Relaxed structures: P63/mmc BN(0001) on P-3m1 SrMg2Bi2(10-11)

8 cells of BN(0001) on 1 of SrMg2Bi2(10-11), with [11-20] along [1-210]; the film is strained by +3.4% and −4.2% in the plane and +0.4% along its normal. The learned potential PET-MAD placed the film on the substrate, for up to three pairs of terminations. DFT then relaxed up to 6 Å on each side of the interface, with the rest of the substrate held and the rest of the film rigid, and the same atoms of each slab alone.

The interface (48 B, 12 Bi, 12 Mg, 48 N and 6 Sr atoms), relaxed in r2SCAN+rVV10:
126
Lattice="4.7958 0 0 -2.3979 8.9598 0 0 0 53.76" pbc="T T F"
Mg 2.391 4.413 7.141
Bi -0.006 5.909 7.43
Sr 2.394 8.332 7.864
Bi 2.393 1.738 8.026
Mg -0.004 3.174 8.909
Mg 0.001 6.266 10.364
Bi 2.397 7.78 11.202
Sr 2.398 1.259 11.502
Bi 0 3.685 11.796
Mg 2.398 5.178 12.577
Mg 2.398 8.225 14.108
Bi 2.398 0.758 14.889
Sr 0 3.184 15.183
Bi 2.398 5.61 15.476
Mg 0 7.103 16.257
Mg 2.398 1.19 17.788
Bi 0 2.683 18.569
Sr 2.398 5.109 18.863
Bi 0 7.535 19.156
Mg 0 0.069 19.937
Mg 0 3.115 21.468
Bi 2.398 4.608 22.25
Sr -0.001 7.008 22.587
Bi -0.002 0.487 22.837
Mg 2.396 1.996 23.623
Mg 2.4 5.098 25.141
Bi 0.002 6.53 26.105
Sr 2.398 8.904 26.171
Bi 2.398 2.357 26.532
Mg 0 3.842 27.003
N -0.002 3.947 29.919
B 1.203 3.177 30.046
B 3.589 3.177 30.045
B -0.002 5.431 30
N -1.201 6.189 30.048
N 1.198 6.189 30.048
B -1.198 7.66 30.03
B 1.195 7.66 30.03
N 2.397 8.43 29.997
B -0.002 0.944 30.064
B 2.397 0.942 30.08
N 1.197 1.708 30.092
N 3.596 1.708 30.092
N 2.396 3.95 30.114
B 2.396 5.423 30.064
N -0.002 8.43 30.057
N 0.003 0.864 33.335
N 2.401 0.863 33.338
B 1.203 1.63 33.337
B 3.599 1.63 33.336
N 1.202 3.103 33.336
N 3.6 3.103 33.336
B 0.003 3.871 33.338
B 2.401 3.871 33.335
N 0.004 5.343 33.334
N 2.401 5.344 33.337
B -1.195 6.111 33.335
B 1.202 6.111 33.335
N -1.195 7.583 33.336
N 1.202 7.583 33.336
B 0.003 8.351 33.336
B 2.401 8.351 33.337
B 0.002 0.963 36.602
B 2.4 0.963 36.602
N 1.201 1.73 36.604
N 3.599 1.73 36.604
B 1.201 3.203 36.602
B 3.599 3.203 36.602
N 0.002 3.97 36.604
N 2.4 3.97 36.604
B 0.002 5.443 36.602
B 2.4 5.443 36.602
N -1.197 6.21 36.604
N 1.201 6.21 36.604
B -1.197 7.683 36.602
B 1.201 7.683 36.602
N 0.002 8.45 36.604
N 2.4 8.45 36.604
N 0.001 0.956 39.853
N 2.399 0.956 39.853
B 1.2 1.724 39.854
B 3.598 1.724 39.854
N 1.2 3.196 39.853
N 3.598 3.196 39.853
B 0.001 3.964 39.854
B 2.399 3.964 39.854
N 0.001 5.436 39.853
N 2.399 5.436 39.853
B -1.198 6.204 39.854
B 1.2 6.204 39.854
N -1.198 7.676 39.853
N 1.2 7.676 39.853
B 0.001 8.444 39.854
B 2.399 8.444 39.854
B 0.001 0.981 43.193
B 2.399 0.981 43.193
N 1.199 1.749 43.194
N 3.597 1.749 43.194
B 1.2 3.221 43.193
B 3.598 3.221 43.193
N 0 3.989 43.194
N 2.398 3.989 43.194
B 0.001 5.461 43.193
B 2.399 5.461 43.193
N -1.199 6.229 43.194
N 1.199 6.229 43.194
B -1.198 7.701 43.193
B 1.2 7.701 43.193
N 0 8.469 43.194
N 2.398 8.469 43.194
N 0.011 0.919 46.537
N 2.409 0.919 46.537
B 1.21 1.686 46.538
B 3.608 1.686 46.538
N 1.21 3.159 46.537
N 3.608 3.159 46.537
B 0.011 3.926 46.538
B 2.409 3.926 46.538
N 0.011 5.399 46.537
N 2.409 5.399 46.537
B -1.188 6.166 46.538
B 1.21 6.166 46.538
N -1.188 7.639 46.537
N 1.21 7.639 46.537
B 0.011 8.406 46.538
B 2.409 8.406 46.538

The strained slab of P63/mmc BN(0001) alone (48 B and 48 N atoms), relaxed in r2SCAN+rVV10:
96
Lattice="4.7958 0 0 -2.3979 8.9598 0 0 0 30.24" pbc="T T F"
B 0.01 0.958 6.814
B 2.408 0.958 6.814
N 1.208 1.725 6.814
N 3.606 1.725 6.815
B 1.209 3.198 6.814
B 3.607 3.197 6.814
N 0.009 3.965 6.814
N 2.407 3.965 6.814
B 0.01 5.438 6.814
B 2.408 5.438 6.814
N -1.19 6.205 6.814
N 1.208 6.205 6.814
B -1.189 7.678 6.814
B 1.209 7.678 6.814
N 0.01 8.445 6.814
N 2.407 8.445 6.814
N 0.006 0.875 10.147
N 2.404 0.876 10.147
B 1.205 1.643 10.147
B 3.603 1.643 10.147
N 1.205 3.116 10.147
N 3.603 3.116 10.147
B 0.006 3.883 10.147
B 2.404 3.883 10.147
N 0.006 5.356 10.147
N 2.404 5.356 10.147
B -1.193 6.123 10.147
B 1.205 6.123 10.147
N -1.193 7.596 10.147
N 1.205 7.596 10.147
B 0.006 8.363 10.147
B 2.404 8.363 10.147
B -0.009 0.905 13.491
B 2.389 0.905 13.491
N 1.19 1.672 13.492
N 3.588 1.672 13.492
B 1.19 3.145 13.491
B 3.588 3.145 13.491
N -0.009 3.912 13.492
N 2.389 3.912 13.492
B -0.009 5.385 13.491
B 2.389 5.385 13.491
N -1.208 6.152 13.492
N 1.19 6.152 13.492
B -1.208 7.625 13.491
B 1.19 7.625 13.491
N -0.009 8.392 13.492
N 2.389 8.392 13.492
N -0.01 0.898 16.742
N 2.388 0.898 16.742
B 1.189 1.666 16.743
B 3.587 1.666 16.743
N 1.189 3.138 16.742
N 3.587 3.138 16.742
B -0.01 3.906 16.743
B 2.388 3.906 16.743
N -0.01 5.378 16.742
N 2.388 5.378 16.742
B -1.208 6.146 16.743
B 1.189 6.146 16.743
N -1.209 7.618 16.742
N 1.189 7.618 16.742
B -0.01 8.386 16.743
B 2.388 8.386 16.743
B -0.01 0.923 20.081
B 2.388 0.923 20.081
N 1.188 1.691 20.082
N 3.586 1.691 20.082
B 1.189 3.163 20.081
B 3.587 3.163 20.081
N -0.011 3.931 20.082
N 2.387 3.931 20.082
B -0.01 5.403 20.081
B 2.388 5.403 20.081
N -1.209 6.171 20.082
N 1.188 6.171 20.082
B -1.209 7.643 20.081
B 1.189 7.643 20.081
N -0.011 8.411 20.082
N 2.387 8.411 20.082
N 0 0.861 23.426
N 2.398 0.861 23.426
B 1.199 1.628 23.427
B 3.597 1.628 23.427
N 1.199 3.101 23.426
N 3.597 3.101 23.426
B 0 3.868 23.427
B 2.398 3.868 23.427
N 0 5.341 23.426
N 2.398 5.341 23.426
B -1.199 6.108 23.427
B 1.199 6.108 23.427
N -1.199 7.581 23.426
N 1.199 7.581 23.426
B 0 8.348 23.427
B 2.398 8.348 23.427
